Relaxed structures: In0.8125Ga0.1875As/In0.875Al0.125P on In0.875Al0.125As(001)

Each layer is strained to the substrate's lattice, and an alloy is one quasirandom cell.

Bulk In0.8125Ga0.1875As, strained in its (001) plane (16 As, 3 Ga and 13 In atoms), relaxed in r2SCAN+rVV10:
32
Lattice="8.5334 0 0 0 8.5334 0 0 0 11.9415" pbc="T T T"
Ga 4.284 4.288 0.778
In 8.514 4.284 0.769
In 4.284 8.518 0.779
In 8.509 8.514 0.775
As 2.23 4.269 2.153
As 6.304 4.361 2.239
As 2.139 0.002 2.268
As 6.384 8.433 2.355
In 2.174 2.174 3.732
In 6.363 2.167 3.731
In 2.167 6.363 3.733
Ga 6.36 6.36 3.731
As 8.432 6.384 5.108
As 0.002 2.139 5.195
As 4.361 6.303 5.224
As 4.269 2.23 5.311
Ga 4.288 4.283 6.686
In 8.518 4.284 6.684
In 4.284 8.514 6.694
In 8.514 8.509 6.688
As 2.236 4.281 8.09
As 6.303 4.266 8.12
As 6.39 0.001 8.24
As 2.143 8.527 8.209
In 2.176 2.176 9.702
In 6.364 2.174 9.71
In 2.174 6.364 9.695
In 6.361 6.361 9.703
As 8.527 2.143 11.196
As 0.001 6.39 11.165
As 4.281 2.236 11.315
As 4.266 6.302 11.285

Bulk In0.875Al0.125P, strained in its (001) plane (In0.875Al0.125P), relaxed in r2SCAN+rVV10:
{"group": "C2", "cell": {"a": 12.068, "b": 12.068, "c": 11.185, "beta": 90.0}, "sites": [["Al", "4c", 0.1229, 0.6247, 0.3777], ["In", "4c", 0.1227, 0.6249, 0.8723], ["In", "4c", 0.1248, 0.3773, 0.1269], ["In", "4c", 0.1249, 0.8728, 0.6222], ["In", "4c", 0.125, 0.8729, 0.1284], ["In", "4c", 0.1251, 0.3771, 0.6225], ["In", "4c", 0.1273, 0.1248, 0.3777], ["In", "4c", 0.1274, 0.1252, 0.8723], ["P", "2a", 0, 0.251, 0], ["P", "2a", 0, 0.7502, 0], ["P", "2b", 0, 0.25, 0.5], ["P", "2b", 0, 0.7377, 0.5], ["P", "4c", 0.0004, 0.9996, 0.2531], ["P", "4c", 0.0063, 0.5061, 0.2581], ["P", "4c", 0.2431, 0.7445, 0.261], ["P", "4c", 0.2438, 0.5059, 0.4922], ["P", "4c", 0.2495, 0.4994, 0.997], ["P", "4c", 0.2499, 0.2502, 0.2501]]}

A superlattice of the two layers (3 Al, 24 As, 5 Ga, 40 In and 24 P atoms), relaxed in r2SCAN:
96
Lattice="8.5334 0 0 0 8.5334 0 0 0 34.7049" pbc="T T T"
In 8.515 4.282 0.749
In 8.51 8.516 0.748
Ga 4.28 4.287 0.762
In 4.282 8.52 0.765
As 2.228 4.269 2.137
As 2.135 0.002 2.248
As 6.303 4.357 2.219
As 6.388 8.435 2.332
In 2.172 2.173 3.714
In 6.365 2.165 3.713
In 2.164 6.364 3.714
Ga 6.361 6.36 3.707
As 8.431 6.384 5.093
As 0.002 2.138 5.182
As 4.362 6.305 5.205
As 4.27 2.228 5.294
Ga 4.288 4.284 6.669
In 8.517 4.284 6.671
In 4.284 8.513 6.682
In 8.512 8.507 6.675
As 2.235 4.282 8.079
As 6.301 4.267 8.11
As 6.39 0.001 8.229
As 2.141 8.527 8.197
In 2.175 2.176 9.694
In 6.364 2.173 9.702
In 2.173 6.365 9.687
In 6.362 6.361 9.695
As 8.527 2.141 11.192
As 0.002 6.391 11.162
As 4.28 2.234 11.307
As 4.266 6.304 11.278
Ga 4.283 4.289 12.712
In 8.514 4.284 12.707
In 4.283 8.518 12.72
In 8.508 8.514 12.72
As 2.233 4.27 14.089
As 2.14 0.002 14.214
As 6.3 4.361 14.176
As 6.382 8.434 14.3
In 2.183 2.178 15.675
In 6.354 2.171 15.675
In 2.175 6.36 15.676
Ga 6.354 6.357 15.676
As 8.435 6.373 17.04
As 0.002 2.151 17.124
As 4.361 6.29 17.181
As 4.269 2.241 17.269
In 8.517 4.284 18.63
In 4.281 8.513 18.631
In 8.515 8.511 18.59
Al 4.285 4.282 18.661
P 6.409 0.001 20.047
P 2.233 4.28 19.954
P 6.3 4.267 19.982
P 2.122 8.525 20.02
In 2.149 2.149 21.439
In 6.386 2.148 21.444
In 2.147 6.388 21.432
In 6.386 6.387 21.437
P 0 6.392 22.841
P 4.277 2.131 22.899
P 8.523 2.142 22.873
P 4.266 6.404 22.867
In 4.288 4.286 24.302
In 8.512 4.285 24.294
In 4.287 8.515 24.31
In 8.511 8.514 24.303
P 2.14 0 25.704
P 2.13 4.267 25.677
P 6.404 4.372 25.769
P 6.389 8.428 25.795
In 2.152 2.148 27.106
In 6.385 2.147 27.107
In 2.15 6.386 27.104
Al 6.387 6.384 27.105
P 8.429 6.411 28.397
P 0.001 2.12 28.488
P 4.373 6.299 28.466
P 4.269 2.233 28.556
Al 4.287 4.284 29.826
In 8.516 4.287 29.835
In 4.285 8.513 29.844
In 8.514 8.51 29.888
P 2.244 4.281 31.129
P 6.291 4.266 31.16
P 6.376 0.001 31.306
P 2.156 8.526 31.272
In 2.179 2.181 32.648
In 2.177 6.357 32.644
In 6.359 2.18 32.657
In 6.356 6.354 32.651
P 8.526 2.146 34.035
P 0 6.386 34.007
P 4.266 6.295 34.136
P 4.279 2.243 34.163
